Relaxed structures from a DFT study of these cases:
- Mo(C6H6)2 adsorbed on a full inhibitor layer of aniline (bound by aniline → C6H6N* + ½ H2; 4.5 per nm²) on bare TiN(100)
- the reaction Mo(C6H6)2 → C12H11Mo* + H* (by C-H scission, on the surface's metal atoms) at a full inhibitor layer of aniline (bound by aniline → C6H6N* + ½ H2; 4.5 per nm²) on bare TiN(100)
- the reaction [C6H6N]* + Mo(C6H6)2 → [C6H6N]Mo(C6H6)* + C6H6 at a full inhibitor layer of aniline (bound by aniline → C6H6N* + ½ H2; 4.5 per nm²) on bare TiN(100)
- Mo(C6H6)2 adsorbed on a full inhibitor layer of aniline (bound by aniline → C6H6N* + ½ H2; 4.5 per nm²), less one molecule per cell, on bare TiN(100)
- the reaction Mo(C6H6)2 → C12H11Mo* + H* (by C-H scission, on the surface's metal atoms) at a full inhibitor layer of aniline (bound by aniline → C6H6N* + ½ H2; 4.5 per nm²), less one molecule per cell, on bare TiN(100)
- the reaction [C6H6N]* + Mo(C6H6)2 → [C6H6N]Mo(C6H6)* + C6H6 at a full inhibitor layer of aniline (bound by aniline → C6H6N* + ½ H2; 4.5 per nm²), less one molecule per cell, on bare TiN(100)

They can include metastable forms and reference structures, such as a clean host or a free molecule. Learned potentials proposed many of the starting structures, and made any amorphous part.

A slab (C54H54MoN87Ti80), relaxed in r2SCAN+rVV10 with the first 80 atoms held:
276
Lattice="13.3585 0 0 0 13.3585 0 0 0 30" pbc="T T F"
N 0 0 6
N 6.679 0 6
Ti 4.676 0.668 6
Ti 11.355 0.668 6
N 2.672 1.336 6
N 9.351 1.336 6
Ti 0.668 2.004 6
Ti 7.347 2.004 6
N 5.343 2.672 6
N 12.023 2.672 6
Ti 3.34 3.34 6
Ti 10.019 3.34 6
N 1.336 4.008 6
N 8.015 4.008 6
Ti 6.011 4.676 6
Ti 12.691 4.676 6
N 4.008 5.343 6
N 10.687 5.343 6
Ti 2.004 6.011 6
Ti 8.683 6.011 6
N 0 6.679 6
N 6.679 6.679 6
Ti 4.676 7.347 6
Ti 11.355 7.347 6
N 2.672 8.015 6
N 9.351 8.015 6
Ti 0.668 8.683 6
Ti 7.347 8.683 6
N 5.343 9.351 6
N 12.023 9.351 6
Ti 3.34 10.019 6
Ti 10.019 10.019 6
N 1.336 10.687 6
N 8.015 10.687 6
Ti 6.011 11.355 6
Ti 12.691 11.355 6
N 4.008 12.023 6
N 10.687 12.023 6
Ti 2.004 12.691 6
Ti 8.683 12.691 6
Ti 0 0 8.112
Ti 6.679 0 8.112
N 4.676 0.668 8.112
N 11.355 0.668 8.112
Ti 2.672 1.336 8.112
Ti 9.351 1.336 8.112
N 0.668 2.004 8.112
N 7.347 2.004 8.112
Ti 5.343 2.672 8.112
Ti 12.023 2.672 8.112
N 3.34 3.34 8.112
N 10.019 3.34 8.112
Ti 1.336 4.008 8.112
Ti 8.015 4.008 8.112
N 6.011 4.676 8.112
N 12.691 4.676 8.112
Ti 4.008 5.343 8.112
Ti 10.687 5.343 8.112
N 2.004 6.011 8.112
N 8.683 6.011 8.112
Ti 0 6.679 8.112
Ti 6.679 6.679 8.112
N 4.676 7.347 8.112
N 11.355 7.347 8.112
Ti 2.672 8.015 8.112
Ti 9.351 8.015 8.112
N 0.668 8.683 8.112
N 7.347 8.683 8.112
Ti 5.343 9.351 8.112
Ti 12.023 9.351 8.112
N 3.34 10.019 8.112
N 10.019 10.019 8.112
Ti 1.336 10.687 8.112
Ti 8.015 10.687 8.112
N 6.011 11.355 8.112
N 12.691 11.355 8.112
Ti 4.008 12.023 8.112
Ti 10.687 12.023 8.112
N 2.004 12.691 8.112
N 8.683 12.691 8.112
N 0 0.005 10.244
Ti 4.7 0.657 10.216
Ti 11.355 0.653 10.22
N 2.676 1.331 10.235
N 9.352 1.332 10.249
Ti 0.675 2.028 10.226
N 5.341 2.678 10.244
N 12.016 2.676 10.244
Ti 3.316 3.354 10.222
Ti 9.992 3.352 10.229
Ti 6.057 4.684 10.233
Ti 12.728 4.686 10.233
N 10.686 5.342 10.248
Ti 1.956 5.998 10.222
Ti 8.639 5.995 10.221
Ti 4.698 7.327 10.216
Ti 11.379 7.33 10.218
N 2.677 8.005 10.232
N 9.357 8.01 10.239
Ti 0.669 8.682 10.232
Ti 7.352 8.681 10.219
N 5.341 9.356 10.235
N 12.015 9.35 10.239
Ti 3.317 10.031 10.209
Ti 9.993 10.045 10.229
Ti 12.723 11.343 10.226
Ti 6.054 11.37 10.234
N 4.013 12.023 10.24
Ti 1.982 12.675 10.229
Ti 8.648 12.684 10.231
N 6.68 0.011 10.267
Ti 7.357 2.009 10.255
N 1.337 4.006 10.257
N 8.017 3.998 10.27
N 4.007 5.343 10.251
N 6.676 6.685 10.257
N 13.354 6.684 10.261
N 1.339 10.68 10.254
N 8.018 10.684 10.256
N 10.687 12.022 10.251
Ti 2.665 1.344 12.222
Ti 5.346 2.67 12.228
Ti 12.037 2.656 12.237
Ti 3.998 5.347 12.242
Ti 10.677 5.336 12.235
Ti 2.667 8.019 12.213
Ti 9.349 8.021 12.219
Ti 5.348 9.348 12.214
Ti 12.033 9.353 12.224
Ti 3.989 12.025 12.232
N 4.639 0.674 12.306
N 11.357 0.666 12.296
Ti 9.365 1.338 12.25
N 0.667 1.999 12.345
N 3.36 3.33 12.342
N 10.039 3.325 12.349
N 6.001 4.682 12.343
N 2.013 6.017 12.324
N 8.694 6.022 12.311
N 4.641 7.346 12.316
N 11.322 7.346 12.325
N 0.672 8.686 12.342
N 7.356 8.688 12.304
N 3.368 10.002 12.31
N 12.694 11.343 12.322
N 6.003 11.355 12.345
Ti 10.691 12.032 12.275
N 8.689 12.694 12.327
Ti 13.344 13.344 12.266
N 7.35 2.021 12.397
N 12.678 4.677 12.353
N 10.037 10.012 12.351
N 2.007 12.701 12.359
Ti 1.361 3.993 12.525
Ti 6.647 6.696 12.486
Ti 13.323 6.666 12.514
Ti 1.377 10.675 12.492
Ti 8.046 10.673 12.516
Ti 6.641 13.329 12.502
Ti 8.038 4.001 12.601
H 2.716 8.274 14.44
N 6.421 0.118 14.496
H 2.559 1.637 14.493
N 1.438 4.081 14.499
N 8.17 4.368 14.538
H 8.141 5.39 14.504
N 13.256 6.862 14.496
N 6.583 7.038 14.455
H 9.699 8.58 14.511
N 1.585 10.744 14.48
N 8.036 10.693 14.5
H 5.287 4.712 14.622
H 5.211 11.066 14.573
H 11.806 4.607 14.708
H 0.439 7.686 14.747
H 7.057 7.904 14.698
H 6.704 1.057 14.759
H 1.097 4.998 14.786
H 7.529 11.523 14.799
H 1.438 11.691 14.812
H 12.764 11.329 15.02
C 10.815 12.286 15.04
C 12.959 0.147 15.081
C 10.112 0.167 15.141
H 10.269 11.352 15.079
C 12.238 12.273 15.056
H 9.028 0.143 15.193
H 0.682 0.164 15.175
C 10.832 1.393 15.205
C 12.253 1.387 15.186
H 10.297 2.329 15.31
H 12.813 2.311 15.293
C 2.418 8.647 15.417
C 2.375 2.061 15.478
C 5.262 5.303 15.533
C 9.289 8.853 15.482
C 1.86 9.933 15.548
C 5.206 11.607 15.513
H 8.068 1.902 15.565
C 1.794 3.339 15.589
C 11.94 5.149 15.64
C 12.676 6.352 15.634
C 5.914 6.55 15.553
C 8.449 9.98 15.592
C 5.79 12.89 15.574
C 8.185 4.017 15.866
C 8.107 2.692 16.304
H 3.124 6.867 16.364
H 3.173 0.335 16.455
H 8.346 6.048 16.544
H 10.327 7.269 16.469
C 2.694 7.849 16.516
C 2.73 1.315 16.59
C 9.681 8.128 16.596
H 4.354 9.972 16.59
H 4.302 3.765 16.666
C 4.745 4.753 16.698
C 4.739 10.98 16.66
C 5.764 0.183 16.824
H 10.913 3.682 16.82
C 11.466 4.614 16.83
C 5.94 7.256 16.773
H 6.426 8.226 16.806
Mo 11.577 0.033 16.86
H 6.112 1.206 16.882
C 1.585 3.827 16.9
C 8.271 5.016 16.856
C 12.849 7.012 16.869
H 0.008 7.964 16.882
C 1.614 10.377 16.864
C 8.068 10.364 16.899
H 1.143 4.81 17.025
H 7.448 11.245 17.024
H 1.224 11.382 16.992
C 8.101 2.384 17.656
C 2.435 8.31 17.802
C 2.538 1.827 17.869
C 4.817 5.444 17.903
C 5.41 6.704 17.925
C 9.257 8.496 17.868
C 4.792 11.613 17.897
H 8.031 1.346 17.953
C 1.957 3.087 18.007
C 11.691 5.254 18.045
C 12.38 6.464 18.05
C 1.896 9.584 17.963
C 8.451 9.625 18.004
C 5.296 12.909 17.962
C 8.242 4.708 18.199
H 12.888 11.065 18.369
H 10.411 11.076 18.517
C 12.368 12.004 18.512
H 0.81 13.227 18.495
C 8.158 3.383 18.62
C 10.959 12.007 18.6
C 13.089 13.221 18.583
C 12.397 1.085 18.735
H 2.844 1.257 18.738
H 2.653 7.683 18.657
H 9.561 7.916 18.732
C 10.984 1.087 18.818
H 12.947 2.018 18.754
H 4.423 4.999 18.809
H 4.437 11.105 18.786
H 9.186 13.219 18.818
C 10.266 13.226 18.757
H 5.315 0.087 18.906
H 10.448 2.025 18.903
H 8.285 5.514 18.924
H 5.467 7.265 18.852
H 1.799 3.507 18.995
H 11.312 4.826 18.965
H 12.547 6.995 18.981
H 8.114 9.938 18.988
H 1.703 9.969 18.959
H 8.128 3.134 19.674

A slab (C54H54MoN87Ti80), relaxed in r2SCAN+rVV10 with the first 80 atoms held:
276
Lattice="13.3585 0 0 0 13.3585 0 0 0 30" pbc="T T F"
N 0 0 6
N 6.679 0 6
Ti 4.676 0.668 6
Ti 11.355 0.668 6
N 2.672 1.336 6
N 9.351 1.336 6
Ti 0.668 2.004 6
Ti 7.347 2.004 6
N 5.343 2.672 6
N 12.023 2.672 6
Ti 3.34 3.34 6
Ti 10.019 3.34 6
N 1.336 4.008 6
N 8.015 4.008 6
Ti 6.011 4.676 6
Ti 12.691 4.676 6
N 4.008 5.343 6
N 10.687 5.343 6
Ti 2.004 6.011 6
Ti 8.683 6.011 6
N 0 6.679 6
N 6.679 6.679 6
Ti 4.676 7.347 6
Ti 11.355 7.347 6
N 2.672 8.015 6
N 9.351 8.015 6
Ti 0.668 8.683 6
Ti 7.347 8.683 6
N 5.343 9.351 6
N 12.023 9.351 6
Ti 3.34 10.019 6
Ti 10.019 10.019 6
N 1.336 10.687 6
N 8.015 10.687 6
Ti 6.011 11.355 6
Ti 12.691 11.355 6
N 4.008 12.023 6
N 10.687 12.023 6
Ti 2.004 12.691 6
Ti 8.683 12.691 6
Ti 0 0 8.112
Ti 6.679 0 8.112
N 4.676 0.668 8.112
N 11.355 0.668 8.112
Ti 2.672 1.336 8.112
Ti 9.351 1.336 8.112
N 0.668 2.004 8.112
N 7.347 2.004 8.112
Ti 5.343 2.672 8.112
Ti 12.023 2.672 8.112
N 3.34 3.34 8.112
N 10.019 3.34 8.112
Ti 1.336 4.008 8.112
Ti 8.015 4.008 8.112
N 6.011 4.676 8.112
N 12.691 4.676 8.112
Ti 4.008 5.343 8.112
Ti 10.687 5.343 8.112
N 2.004 6.011 8.112
N 8.683 6.011 8.112
Ti 0 6.679 8.112
Ti 6.679 6.679 8.112
N 4.676 7.347 8.112
N 11.355 7.347 8.112
Ti 2.672 8.015 8.112
Ti 9.351 8.015 8.112
N 0.668 8.683 8.112
N 7.347 8.683 8.112
Ti 5.343 9.351 8.112
Ti 12.023 9.351 8.112
N 3.34 10.019 8.112
N 10.019 10.019 8.112
Ti 1.336 10.687 8.112
Ti 8.015 10.687 8.112
N 6.011 11.355 8.112
N 12.691 11.355 8.112
Ti 4.008 12.023 8.112
Ti 10.687 12.023 8.112
N 2.004 12.691 8.112
N 8.683 12.691 8.112
N 13.356 0.007 10.236
Ti 4.694 0.658 10.227
Ti 11.346 0.658 10.212
N 2.676 1.331 10.233
N 9.35 1.332 10.244
Ti 0.68 2.03 10.222
N 5.342 2.677 10.243
N 12.017 2.679 10.24
Ti 3.316 3.351 10.223
Ti 9.989 3.353 10.231
Ti 6.051 4.684 10.23
Ti 12.73 4.689 10.231
N 4.007 5.344 10.248
N 10.686 5.343 10.244
Ti 1.96 6.002 10.226
Ti 8.641 5.999 10.226
Ti 4.704 7.329 10.218
Ti 11.384 7.335 10.219
N 2.679 8.008 10.243
N 9.358 8.007 10.235
Ti 0.671 8.684 10.24
Ti 7.351 8.676 10.22
N 5.34 9.356 10.24
N 12.016 9.351 10.24
Ti 3.317 10.031 10.218
Ti 9.992 10.04 10.227
Ti 12.721 11.34 10.221
Ti 6.053 11.368 10.234
N 4.014 12.022 10.239
N 10.686 12.021 10.249
Ti 1.988 12.68 10.22
Ti 8.648 12.685 10.232
N 6.677 0.006 10.266
Ti 7.355 1.999 10.254
N 1.338 4.009 10.257
N 8.014 3.999 10.266
N 0 6.687 10.264
N 6.678 6.681 10.26
N 1.338 10.682 10.256
N 8.017 10.681 10.255
Ti 2.645 1.341 12.242
Ti 5.349 2.663 12.226
Ti 12.036 2.654 12.232
Ti 10.687 5.338 12.225
Ti 4.004 5.354 12.242
Ti 2.67 8.027 12.226
Ti 9.344 8.011 12.221
Ti 5.354 9.346 12.224
Ti 12.034 9.356 12.228
Ti 3.992 12.027 12.23
Ti 13.337 13.354 12.237
N 4.649 0.671 12.328
N 11.358 0.667 12.285
Ti 9.367 1.34 12.256
N 0.661 1.995 12.337
N 3.363 3.342 12.32
N 10.042 3.337 12.344
N 2.015 6.019 12.338
N 8.699 6.019 12.343
N 4.644 7.348 12.319
N 11.332 7.346 12.325
N 7.357 8.679 12.299
N 3.361 10.008 12.333
N 10.041 10.008 12.339
N 12.682 11.355 12.325
Ti 10.692 12.034 12.268
N 2.001 12.713 12.324
N 8.689 12.683 12.315
N 7.347 2.002 12.377
N 5.998 4.676 12.353
N 12.687 4.678 12.351
N 0.675 8.699 12.364
N 6.005 11.349 12.352
Ti 1.362 3.999 12.499
Ti 8.012 4.009 12.542
Ti 6.641 6.692 12.534
Ti 13.335 6.665 12.521
Ti 1.365 10.705 12.497
Ti 8.053 10.661 12.51
Ti 6.647 13.32 12.52
H 3.21 1.909 14.219
H 9.753 8.409 14.378
N 6.568 0.035 14.523
N 1.437 3.92 14.495
N 8.136 4.152 14.521
N 13.266 6.83 14.519
N 6.505 7.015 14.473
N 8.096 10.57 14.488
N 1.514 11.03 14.467
H 11.762 4.615 14.569
H 4.611 5.092 14.584
H 2.417 8.539 14.648
H 4.999 11.189 14.588
H 8.87 4.823 14.742
H 1.418 12.018 14.68
H 6.987 0.914 14.821
H 5.894 2.69 14.751
H 0.445 7.643 14.814
H 7.205 7.693 14.767
H 0.994 4.727 14.93
H 7.579 11.364 14.853
H 8.78 0.038 15.004
C 9.855 0.165 15.031
C 10.683 12.358 15.035
C 10.442 1.461 15.084
C 2.594 1.869 15.116
H 9.806 2.343 15.101
H 10.226 11.378 15.068
C 12.095 12.488 15.141
C 12.687 0.422 15.187
C 11.861 1.585 15.167
H 12.707 11.598 15.184
H 0.397 0.542 15.329
H 12.33 2.557 15.276
C 9.3 8.624 15.345
C 1.764 2.975 15.419
C 11.862 5.112 15.53
C 4.715 5.701 15.482
C 5.694 6.707 15.534
C 8.511 9.778 15.524
C 12.645 6.284 15.61
C 2.158 8.997 15.6
C 1.685 10.319 15.619
C 5.25 11.605 15.56
C 6.074 12.747 15.636
C 6.324 3.026 15.693
C 7.48 3.824 15.678
H 3.524 0.055 15.781
C 2.876 0.881 16.052
H 10.201 6.898 16.216
C 9.617 7.788 16.406
H 10.715 3.639 16.582
H 3.331 4.494 16.567
C 4.029 5.316 16.625
H 4.198 10.075 16.615
C 11.299 4.548 16.668
H 2.748 7.283 16.705
C 4.797 10.97 16.707
C 1.317 3.071 16.76
C 5.865 7.373 16.767
H 6.581 8.182 16.819
C 2.38 8.295 16.767
Mo 11.164 0.257 16.857
H 4.783 2.117 16.853
C 5.686 2.709 16.88
C 7.938 4.307 16.924
H 8.781 4.987 16.938
C 12.785 6.871 16.89
C 8.164 10.098 16.856
C 1.42 10.89 16.883
H 1.055 11.912 16.926
C 6.423 13.193 16.928
H 7.086 0.685 17.011
H 0.72 3.932 17.046
H 13.337 7.797 16.98
H 7.596 11.001 17.038
C 2.398 0.986 17.353
C 1.652 2.113 17.698
C 9.217 8.095 17.7
C 4.271 5.929 17.847
C 11.48 5.122 17.921
C 5.183 6.979 17.902
C 8.508 9.275 17.913
C 12.229 6.294 18.015
C 2.137 8.877 18.007
C 5.105 11.465 17.97
H 2.654 0.23 18.085
C 6.184 3.146 18.1
C 7.309 3.966 18.107
C 1.649 10.18 18.05
C 5.924 12.586 18.068
H 8.57 0.22 18.529
H 9.464 7.432 18.519
H 9.791 11.409 18.501
C 9.649 0.21 18.597
H 9.828 2.369 18.636
H 12.282 11.373 18.62
C 10.339 12.337 18.59
C 12.468 0.175 18.747
C 10.366 1.429 18.662
C 11.779 1.41 18.749
H 1.323 2.247 18.724
H 3.748 5.594 18.736
C 11.751 12.317 18.654
H 0.191 0.161 18.781
H 12.329 2.342 18.782
H 11.032 4.676 18.802
H 5.37 7.498 18.836
H 2.323 8.318 18.916
H 8.191 9.547 18.915
H 4.725 10.969 18.855
H 5.673 2.893 19.021
H 7.683 4.373 19.041
H 12.366 6.778 18.976
H 1.455 10.656 19.007
H 6.192 12.984 19.041

A slab (C42H42N87Ti80), relaxed in r2SCAN+rVV10 with the first 80 atoms held:
251
Lattice="13.3585 0 0 0 13.3585 0 0 0 27.5" pbc="T T F"
N 0 0 6
N 6.679 0 6
Ti 4.676 0.668 6
Ti 11.355 0.668 6
N 2.672 1.336 6
N 9.351 1.336 6
Ti 0.668 2.004 6
Ti 7.347 2.004 6
N 5.343 2.672 6
N 12.023 2.672 6
Ti 3.34 3.34 6
Ti 10.019 3.34 6
N 1.336 4.008 6
N 8.015 4.008 6
Ti 6.011 4.676 6
Ti 12.691 4.676 6
N 4.008 5.343 6
N 10.687 5.343 6
Ti 2.004 6.011 6
Ti 8.683 6.011 6
N 0 6.679 6
N 6.679 6.679 6
Ti 4.676 7.347 6
Ti 11.355 7.347 6
N 2.672 8.015 6
N 9.351 8.015 6
Ti 0.668 8.683 6
Ti 7.347 8.683 6
N 5.343 9.351 6
N 12.023 9.351 6
Ti 3.34 10.019 6
Ti 10.019 10.019 6
N 1.336 10.687 6
N 8.015 10.687 6
Ti 6.011 11.355 6
Ti 12.691 11.355 6
N 4.008 12.023 6
N 10.687 12.023 6
Ti 2.004 12.691 6
Ti 8.683 12.691 6
Ti 0 0 8.112
Ti 6.679 0 8.112
N 4.676 0.668 8.112
N 11.355 0.668 8.112
Ti 2.672 1.336 8.112
Ti 9.351 1.336 8.112
N 0.668 2.004 8.112
N 7.347 2.004 8.112
Ti 5.343 2.672 8.112
Ti 12.023 2.672 8.112
N 3.34 3.34 8.112
N 10.019 3.34 8.112
Ti 1.336 4.008 8.112
Ti 8.015 4.008 8.112
N 6.011 4.676 8.112
N 12.691 4.676 8.112
Ti 4.008 5.343 8.112
Ti 10.687 5.343 8.112
N 2.004 6.011 8.112
N 8.683 6.011 8.112
Ti 0 6.679 8.112
Ti 6.679 6.679 8.112
N 4.676 7.347 8.112
N 11.355 7.347 8.112
Ti 2.672 8.015 8.112
Ti 9.351 8.015 8.112
N 0.668 8.683 8.112
N 7.347 8.683 8.112
Ti 5.343 9.351 8.112
Ti 12.023 9.351 8.112
N 3.34 10.019 8.112
N 10.019 10.019 8.112
Ti 1.336 10.687 8.112
Ti 8.015 10.687 8.112
N 6.011 11.355 8.112
N 12.691 11.355 8.112
Ti 4.008 12.023 8.112
Ti 10.687 12.023 8.112
N 2.004 12.691 8.112
N 8.683 12.691 8.112
N 13.357 0.007 10.234
Ti 4.692 0.658 10.237
Ti 11.352 0.669 10.226
N 2.68 1.33 10.242
N 9.352 1.334 10.238
Ti 0.693 2.03 10.213
Ti 7.35 2.001 10.243
N 5.341 2.678 10.243
N 12.02 2.68 10.237
Ti 3.321 3.343 10.226
Ti 9.987 3.364 10.222
Ti 6.052 4.686 10.229
Ti 12.73 4.689 10.222
N 4.01 5.345 10.247
N 10.684 5.347 10.24
Ti 1.967 6.005 10.226
Ti 8.639 6.005 10.227
Ti 4.707 7.336 10.224
Ti 11.382 7.332 10.222
N 9.356 8.006 10.237
Ti 0.672 8.671 10.227
Ti 7.348 8.681 10.231
N 12.016 9.348 10.237
N 5.337 9.361 10.248
Ti 3.306 10.033 10.243
Ti 9.986 10.03 10.214
Ti 12.728 11.334 10.208
Ti 6.052 11.366 10.236
N 4.015 12.02 10.249
N 10.687 12.023 10.238
Ti 1.996 12.685 10.221
Ti 8.639 12.683 10.217
N 6.675 0.005 10.266
N 1.343 4.01 10.255
N 8.014 4.003 10.262
N 0.001 6.683 10.258
N 6.678 6.685 10.263
N 2.68 8.009 10.251
N 1.337 10.681 10.257
N 8.016 10.681 10.256
Ti 13.355 0.001 12.218
Ti 9.366 1.346 12.224
Ti 5.351 2.667 12.233
Ti 12.038 2.657 12.217
Ti 10.681 5.347 12.227
Ti 4.009 5.356 12.239
Ti 2.664 8.027 12.241
Ti 9.344 8.016 12.226
Ti 12.031 9.341 12.223
Ti 5.356 9.353 12.237
Ti 3.984 12.029 12.244
Ti 10.691 12.031 12.217
Ti 2.649 1.344 12.281
N 0.658 1.993 12.31
N 7.356 2 12.338
N 3.365 3.345 12.319
N 10.043 3.338 12.346
N 5.998 4.678 12.345
N 12.694 4.674 12.313
N 2.02 6.014 12.343
N 11.338 7.346 12.334
N 4.651 7.355 12.335
N 0.667 8.665 12.322
N 7.357 8.687 12.316
N 10.048 10.013 12.316
N 12.663 11.373 12.306
N 2 12.698 12.326
N 8.709 12.692 12.312
N 4.663 0.666 12.355
N 11.356 0.67 12.389
N 8.696 6.017 12.352
N 3.336 10.025 12.389
N 6.011 11.353 12.365
Ti 1.372 4.004 12.5
Ti 8.008 4.002 12.542
Ti 13.337 6.661 12.521
Ti 1.311 10.696 12.497
Ti 8.071 10.666 12.538
Ti 6.665 13.322 12.534
Ti 6.645 6.691 12.556
H 3.278 1.929 14.282
H 11.504 4.668 14.276
H 9.839 8.419 14.354
N 0.843 10.738 14.443
N 6.787 0.064 14.518
H 5.819 2.46 14.497
N 1.372 3.787 14.48
N 8.013 4.038 14.51
N 13.285 6.685 14.517
N 6.555 6.95 14.508
N 8.224 10.616 14.494
H 4.444 5.261 14.564
H 0.024 11.306 14.63
H 7.397 0.847 14.742
H 2.976 9.191 14.697
H 8.746 4.669 14.825
H 7.323 7.546 14.816
H 5.028 11.411 14.785
C 2.412 1.633 14.881
H 0.579 7.363 14.91
H 7.766 11.447 14.859
H 0.811 4.484 14.96
C 1.471 2.636 15.212
C 11.665 5.024 15.288
C 9.434 8.663 15.335
H 3.214 13.049 15.315
C 6.084 2.883 15.464
C 4.645 5.791 15.494
C 12.628 6.031 15.525
C 8.671 9.832 15.526
C 2.453 0.421 15.567
C 7.233 3.684 15.585
C 5.749 6.659 15.582
C 2.344 9.234 15.58
C 1.203 10.053 15.566
C 5.378 11.837 15.723
C 6.317 12.885 15.695
H 10.306 3.586 16.095
H 10.389 6.965 16.206
C 0.624 2.378 16.311
C 11.017 4.372 16.328
H 4.457 1.899 16.441
C 9.815 7.859 16.401
H 3.071 4.761 16.5
C 1.57 0.163 16.602
C 5.326 2.531 16.568
H 13.28 3.143 16.619
C 3.895 5.457 16.61
H 3.644 8.009 16.722
C 2.739 8.591 16.739
C 0.453 10.152 16.759
H 12.908 10.755 16.76
H 7.533 0.794 16.94
C 7.561 4.131 16.883
C 12.916 6.317 16.879
C 6.035 7.204 16.853
H 6.872 7.886 16.949
C 8.369 10.173 16.863
H 4.191 10.522 16.917
C 4.919 11.323 16.926
C 6.796 13.356 16.935
C 0.674 1.167 16.979
H 8.408 4.798 17.003
H 0.308 7.067 17.101
H 7.798 11.071 17.051
H 1.605 12.577 17.129
C 11.289 4.698 17.651
C 9.487 8.205 17.705
H 0 0.999 17.813
C 5.679 2.967 17.837
C 12.257 5.671 17.909
C 4.222 5.97 17.861
C 2.019 8.731 17.921
C 8.774 9.382 17.922
C 0.864 9.513 17.915
C 6.802 3.774 17.982
C 5.298 6.847 17.969
C 5.377 11.825 18.139
C 6.325 12.844 18.131
H 10.777 4.192 18.459
H 9.792 7.571 18.528
H 5.081 2.687 18.695
H 3.65 5.682 18.734
H 2.35 8.23 18.822
H 0.272 9.619 18.818
H 12.503 5.93 18.933
H 5.566 7.267 18.933
H 8.51 9.683 18.931
H 7.078 4.154 18.959
H 5.004 11.421 19.072
H 6.704 13.248 19.063
